Relaxed point defects in Y3BiO6 (R-3)

Each is one defect in a periodic cell, named by the atoms that it adds and removes. Nearby atoms may have rearranged, and its site needn't be the most stable one. Unless it was free, the lattice is the bulk crystal's, which may come from another functional.

Na in place of one Y atom (Bi6NaO36Y17, charge -2), loosely relaxed in r2SCAN:
60
Lattice="4.843 -8.3884 0 -4.843 -8.3884 0 0 0 -11.4793" pbc="T T T"
Bi -0.011 -16.702 -11.369
O -1.219 -12.665 -10.805
O 2.01 -11.421 -10.714
O -0.874 -9.283 -10.685
O 3.052 -8.36 -10.093
Y 0.926 -7.817 -10.074
Y 1.496 -3.717 -10.081
Y -2.408 -5.302 -10.047
O -3.704 -7.083 -9.904
O 0.632 -1.591 -9.908
Bi -0.018 -11.259 -9.524
O 1.614 -5.827 -9.315
O -0.657 -4.017 -9.273
O -1.052 -6.958 -9.161
Y 3.331 -10.322 -9.081
Y -2.457 -8.717 -9.054
Na -0.932 -14.597 -9.025
O 1.059 -12.948 -8.389
O -2.12 -10.995 -8.407
O 1.214 -9.448 -8.402
Bi 0.035 -5.577 -7.721
O 3.651 -10.084 -6.873
O -2.776 -8.569 -6.843
O -0.816 -14.91 -6.702
Y 0.906 -13.413 -6.271
Y -2.389 -10.855 -6.214
Y 1.492 -9.276 -6.242
O 0.668 -7.171 -6.093
O 1.071 -4.234 -6.068
O -1.694 -5.351 -6.044
Bi -0.007 -16.733 -5.718
O -1.039 -12.503 -5.391
O 1.71 -11.409 -5.396
O -0.631 -9.58 -5.426
Y -1.45 -7.464 -5.251
Y 2.389 -5.909 -5.258
Y -0.894 -3.375 -5.246
O 2.756 -8.204 -4.567
O -3.606 -6.708 -4.587
O 0.9 -1.947 -4.578
Bi 0.021 -11.159 -3.841
O -1.178 -7.297 -3.056
O 2.06 -5.78 -3.057
O -0.897 -3.701 -3.051
Y 2.472 -8.065 -2.374
Y -3.373 -6.507 -2.403
Y 0.895 -2.193 -2.394
O 0.656 -12.766 -2.282
O -1.697 -10.936 -2.266
O 1.051 -9.828 -2.205
Bi -0.002 -5.587 -1.926
O -0.651 -15.159 -1.6
O 3.788 -9.738 -1.58
O -3.127 -8.621 -1.613
Y -1.466 -13.053 -1.439
Y 2.375 -11.499 -1.411
Y -0.917 -8.964 -1.395
O 0.839 -7.459 -0.805
O -2.075 -5.406 -0.796
O 1.174 -3.886 -0.812

Na in place of one Y atom (Bi6NaO36Y17), loosely relaxed in r2SCAN:
60
Lattice="4.843 -8.3884 0 -4.843 -8.3884 0 0 0 -11.4793" pbc="T T T"
Bi 4.83 -8.365 -11.447
O -1.202 -12.6 -10.782
O 1.959 -11.431 -10.685
O -0.804 -9.316 -10.64
O 3.14 -8.324 -10.261
O -3.75 -7.146 -10.186
Y 0.919 -7.774 -10.079
Y -2.383 -5.281 -10.072
Y 1.491 -3.757 -10.095
O 0.61 -1.531 -10.141
Bi -0.022 -11.273 -9.48
O 1.613 -5.825 -9.29
O -0.654 -3.979 -9.281
O -1.097 -6.955 -9.218
Y 3.329 -10.309 -9.098
Y -2.456 -8.726 -9.101
Na -0.922 -14.581 -9.022
O -2.242 -10.946 -8.463
O 1.325 -9.356 -8.463
O 1.061 -13.074 -8.428
Bi 0.005 -5.577 -7.665
O 3.669 -10.093 -6.896
O -2.784 -8.544 -6.882
O -0.824 -14.92 -6.692
Y 0.917 -13.438 -6.276
Y 1.506 -9.254 -6.266
Y -2.42 -10.851 -6.241
O 0.657 -7.16 -6.069
O 1.054 -4.245 -6.073
O -1.688 -5.354 -5.988
Bi -0.002 -16.736 -5.721
O -0.627 -9.603 -5.461
O -1.033 -12.485 -5.401
O 1.688 -11.399 -5.414
Y -1.473 -7.497 -5.234
Y 2.404 -5.908 -5.243
Y -0.907 -3.348 -5.232
O 2.756 -8.231 -4.551
O 0.928 -1.941 -4.554
O -3.63 -6.719 -4.549
Bi 0.013 -11.149 -3.894
O -1.304 -7.431 -2.998
O 2.217 -5.831 -3.003
O -0.926 -3.546 -3.003
Y 2.449 -8.054 -2.373
Y -3.34 -6.495 -2.383
Y 0.899 -2.235 -2.388
O 0.653 -12.799 -2.266
O -1.72 -10.916 -2.227
O 1.081 -9.808 -2.166
Bi 0 -5.591 -2.001
O -0.603 -15.254 -1.366
Y -1.444 -13.025 -1.409
Y 2.34 -11.506 -1.393
O 3.861 -9.662 -1.383
Y -0.891 -8.998 -1.351
O -3.235 -8.615 -1.347
O 0.785 -7.392 -0.829
O -1.983 -5.363 -0.832
O 1.16 -3.995 -0.849

Na in place of one Y atom (Bi6NaO36Y17, charge -1, atomic moments summing to 0.9 μB), loosely relaxed in r2SCAN:
60
Lattice="4.843 -8.3884 0 -4.843 -8.3884 0 0 0 -11.4793" pbc="T T T"
Bi -0.02 -16.722 -11.421
O -1.209 -12.625 -10.804
O 1.985 -11.43 -10.7
O -0.841 -9.296 -10.664
O 3.079 -8.349 -10.174
Y 0.917 -7.799 -10.072
Y -2.394 -5.288 -10.059
Y 1.5 -3.733 -10.091
O -3.72 -7.111 -10.041
O 0.626 -1.565 -10.027
Bi -0.02 -11.268 -9.5
O 1.612 -5.826 -9.309
O -0.65 -3.998 -9.276
O -1.077 -6.954 -9.179
Y 3.33 -10.319 -9.093
Y -2.453 -8.727 -9.074
Na -0.935 -14.604 -9.023
O 1.06 -13.011 -8.406
O -2.177 -10.974 -8.432
O 1.27 -9.407 -8.429
Bi 0.023 -5.576 -7.693
O 3.662 -10.082 -6.887
O -2.788 -8.56 -6.861
O -0.819 -14.914 -6.701
Y 0.911 -13.425 -6.269
Y 1.497 -9.266 -6.251
Y -2.4 -10.855 -6.225
O 0.665 -7.163 -6.076
O 1.064 -4.24 -6.061
O -1.689 -5.354 -6.017
Bi -0.007 -16.734 -5.715
O -1.033 -12.495 -5.39
O 1.7 -11.404 -5.406
O -0.63 -9.591 -5.446
Y -1.461 -7.483 -5.246
Y 2.402 -5.91 -5.248
Y -0.901 -3.358 -5.242
O 2.753 -8.217 -4.554
O -3.614 -6.712 -4.567
O 0.912 -1.94 -4.567
Bi 0.019 -11.152 -3.864
O -1.244 -7.365 -3.03
O 2.132 -5.808 -3.03
O -0.909 -3.624 -3.031
Y 2.458 -8.058 -2.369
Y -3.355 -6.498 -2.392
Y 0.895 -2.216 -2.393
O 0.657 -12.78 -2.283
O -1.71 -10.923 -2.254
O 1.068 -9.82 -2.181
Bi -0.001 -5.589 -1.968
O -0.629 -15.196 -1.493
O 3.823 -9.704 -1.484
O -3.178 -8.618 -1.468
Y -1.452 -13.037 -1.432
Y 2.362 -11.502 -1.401
Y -0.905 -8.981 -1.374
O 0.805 -7.424 -0.813
O -2.028 -5.382 -0.813
O 1.17 -3.944 -0.833
